Relaxed structures: Fm-3m Al(110) on P-31m Li2ZrF6(10-10)

6 cells of Al(110) on 3 of Li2ZrF6(10-10), with [1-1-2] along [1-210]; the film is strained by +0.7% and +0.4% in the plane and −0.2% along its normal. The learned potential PET-MAD placed the film on the substrate, for up to three pairs of terminations. DFT then relaxed up to 6 Å on each side of the interface, with the rest of the substrate held and the rest of the film rigid, and the same atoms of each slab alone.

The interface (Al54F90Li30Zr15), relaxed in r2SCAN+rVV10:
189
Lattice="0 4.9053 0 -13.8316 0 0 0 0 48" pbc="T T F"
F -12.611 0.965 7.244
F -8 0.965 7.244
F -3.39 0.965 7.244
F -10.45 3.938 7.244
F -5.839 3.938 7.244
F -1.228 3.938 7.244
Li -9.222 2.456 7.408
Li -4.612 2.456 7.408
Li -0.001 2.456 7.408
Zr -11.528 0.001 8.637
Zr -6.917 0.001 8.637
Zr -2.307 0.001 8.637
F -10.293 1.601 8.666
F -5.682 1.601 8.666
F -1.072 1.601 8.666
F -12.763 3.304 8.669
F -8.152 3.304 8.669
F -3.542 3.304 8.669
F -12.707 0.809 10.078
F -8.097 0.809 10.078
F -3.486 0.809 10.078
Li -9.222 2.457 10.136
Li -4.611 2.457 10.136
Li 0 2.457 10.136
F -10.348 4.094 10.078
F -5.737 4.094 10.078
F -1.127 4.094 10.078
Li -9.222 0 11.519
Li -4.612 0 11.519
Li -0.001 0 11.519
F -10.343 1.637 11.526
F -5.732 1.637 11.526
F -1.122 1.637 11.526
F -12.71 3.268 11.525
F -8.1 3.268 11.525
F -3.489 3.268 11.525
F -12.717 0.816 12.95
F -8.106 0.816 12.95
F -3.496 0.816 12.95
Zr -11.526 2.453 12.95
Zr -6.916 2.453 12.95
Zr -2.305 2.453 12.95
F -10.336 4.089 12.95
F -5.725 4.089 12.95
F -1.115 4.089 12.95
Li -9.221 0 14.366
Li -4.61 0 14.366
Li 0 0 14.366
F -10.336 1.635 14.367
F -5.725 1.635 14.367
F -1.115 1.635 14.367
F -12.717 3.271 14.367
F -8.106 3.271 14.367
F -3.496 3.271 14.367
F -12.717 0.818 15.781
F -8.106 0.818 15.781
F -3.496 0.818 15.781
Li -9.221 2.453 15.782
Li -4.61 2.453 15.782
Li 0 2.453 15.782
F -10.336 4.087 15.781
F -5.725 4.087 15.781
F -1.115 4.087 15.781
Zr -11.526 0 17.198
Zr -6.916 0 17.198
Zr -2.305 0 17.198
F -10.336 1.636 17.198
F -5.725 1.636 17.198
F -1.115 1.636 17.198
F -12.717 3.269 17.198
F -8.106 3.269 17.198
F -3.496 3.269 17.198
F -12.717 0.818 18.616
F -8.106 0.818 18.616
F -3.496 0.818 18.616
Li -9.221 2.453 18.614
Li -4.61 2.453 18.614
Li 0 2.453 18.614
F -10.336 4.087 18.616
F -5.725 4.087 18.616
F -1.115 4.087 18.616
Li -9.221 0 20.03
Li -4.61 0 20.03
Li 0 0 20.03
F -10.336 1.635 20.029
F -5.725 1.635 20.029
F -1.115 1.635 20.029
F -12.717 3.271 20.029
F -8.106 3.271 20.029
F -3.496 3.271 20.029
F -12.717 0.816 21.447
F -8.106 0.816 21.447
F -3.496 0.816 21.447
Zr -11.526 2.453 21.447
Zr -6.916 2.453 21.447
Zr -2.305 2.453 21.447
F -10.336 4.089 21.447
F -5.725 4.089 21.447
F -1.115 4.089 21.447
Li -9.231 0 22.865
Li 0.001 0 22.875
F -10.335 1.64 22.861
F -5.732 1.634 22.865
F -1.12 1.639 22.865
F -12.711 3.267 22.866
F -8.099 3.271 22.866
F -3.496 3.266 22.861
Li -4.6 4.905 22.865
F -12.704 0.825 24.282
F -8.102 0.818 24.286
F -3.481 0.808 24.273
Li -4.595 2.441 24.251
Li -9.235 2.464 24.252
Li 0.001 2.452 24.272
F -10.35 4.097 24.274
F -5.728 4.086 24.284
F -1.126 4.08 24.282
Zr -11.521 0.012 25.72
F -10.286 1.619 25.703
F -5.698 1.609 25.697
F -1.077 1.593 25.733
F -12.753 3.312 25.733
F -8.13 3.294 25.698
F -3.542 3.285 25.702
Zr -6.914 4.904 25.696
Zr -2.308 4.893 25.719
Li -4.614 2.438 26.987
Li -9.214 2.466 26.988
Li 0.001 2.453 27.033
F -7.975 0.945 27.135
F -3.458 0.898 27.08
F -12.599 0.954 27.115
F -10.372 4.007 27.08
F -5.851 3.958 27.133
F -1.231 3.951 27.115
Al -8.066 0.799 29.847
Al -5.735 4.076 29.846
Al -1.135 0.794 29.919
Al -10.387 2.425 29.913
Al -3.414 2.448 29.909
Al -12.664 4.078 29.92
Al -12.67 1.616 31.246
Al -5.757 1.617 31.174
Al -8.042 3.257 31.174
Al -1.13 3.256 31.245
Al -10.351 4.881 31.226
Al -3.447 4.897 31.224
Al -8.044 0.805 32.675
Al -1.14 0.803 32.713
Al -10.344 2.432 32.696
Al -3.453 2.44 32.694
Al -12.658 4.068 32.713
Al -5.753 4.068 32.674
Al -12.655 1.615 34.096
Al -5.75 1.618 34.081
Al -8.045 3.254 34.081
Al -1.142 3.256 34.096
Al -10.345 4.887 34.088
Al -3.451 4.891 34.088
Al -8.05 0.801 35.568
Al -1.135 0.801 35.568
Al -10.356 2.436 35.568
Al -3.44 2.436 35.568
Al -12.661 4.071 35.568
Al -5.745 4.071 35.568
Al -12.659 1.615 37.001
Al -5.744 1.615 37.001
Al -8.049 3.251 37.001
Al -1.133 3.251 37.001
Al -10.354 4.886 37.001
Al -3.438 4.886 37.001
Al -8.046 0.797 38.366
Al -1.131 0.797 38.366
Al -10.352 2.432 38.366
Al -3.436 2.432 38.366
Al -12.657 4.067 38.366
Al -5.741 4.067 38.366
Al -12.656 1.612 39.831
Al -5.741 1.612 39.831
Al -8.046 3.247 39.831
Al -1.13 3.247 39.831
Al -10.351 4.883 39.831
Al -3.435 4.883 39.831
Al -8.045 0.792 41.136
Al -1.129 0.792 41.136
Al -10.35 2.428 41.136
Al -3.434 2.428 41.136
Al -12.655 4.063 41.136
Al -5.74 4.063 41.136

The strained slab of Fm-3m Al(110) alone (Al54), relaxed in r2SCAN+rVV10:
54
Lattice="0 4.9053 0 -13.8316 0 0 0 0 25.6" pbc="T T F"
Al -8.048 0.801 7.112
Al -1.132 0.801 7.112
Al -10.353 2.436 7.112
Al -3.437 2.436 7.112
Al -12.658 4.071 7.111
Al -5.743 4.071 7.112
Al -12.659 1.619 8.451
Al -5.743 1.619 8.451
Al -8.048 3.254 8.451
Al -1.132 3.254 8.451
Al -10.353 4.889 8.451
Al -3.437 4.889 8.451
Al -8.048 0.802 9.922
Al -1.132 0.802 9.922
Al -10.354 2.437 9.922
Al -3.438 2.437 9.922
Al -12.659 4.072 9.922
Al -5.743 4.072 9.922
Al -12.659 1.62 11.318
Al -5.743 1.62 11.318
Al -8.049 3.255 11.318
Al -1.133 3.255 11.318
Al -10.354 4.89 11.318
Al -3.438 4.89 11.318
Al -8.05 0.803 12.794
Al -1.134 0.803 12.794
Al -10.355 2.438 12.794
Al -3.439 2.438 12.794
Al -12.66 4.074 12.794
Al -5.744 4.074 12.794
Al -12.659 1.618 14.227
Al -5.743 1.618 14.227
Al -8.048 3.253 14.227
Al -1.132 3.253 14.227
Al -10.354 4.888 14.227
Al -3.438 4.888 14.227
Al -8.046 0.8 15.592
Al -1.13 0.8 15.592
Al -10.351 2.435 15.592
Al -3.435 2.435 15.592
Al -12.656 4.07 15.592
Al -5.74 4.07 15.592
Al -12.656 1.615 17.057
Al -5.74 1.615 17.057
Al -8.045 3.25 17.057
Al -1.129 3.25 17.057
Al -10.351 4.885 17.057
Al -3.435 4.885 17.057
Al -8.044 0.795 18.362
Al -1.129 0.795 18.362
Al -10.35 2.43 18.362
Al -3.434 2.43 18.362
Al -12.655 4.065 18.362
Al -5.739 4.065 18.362
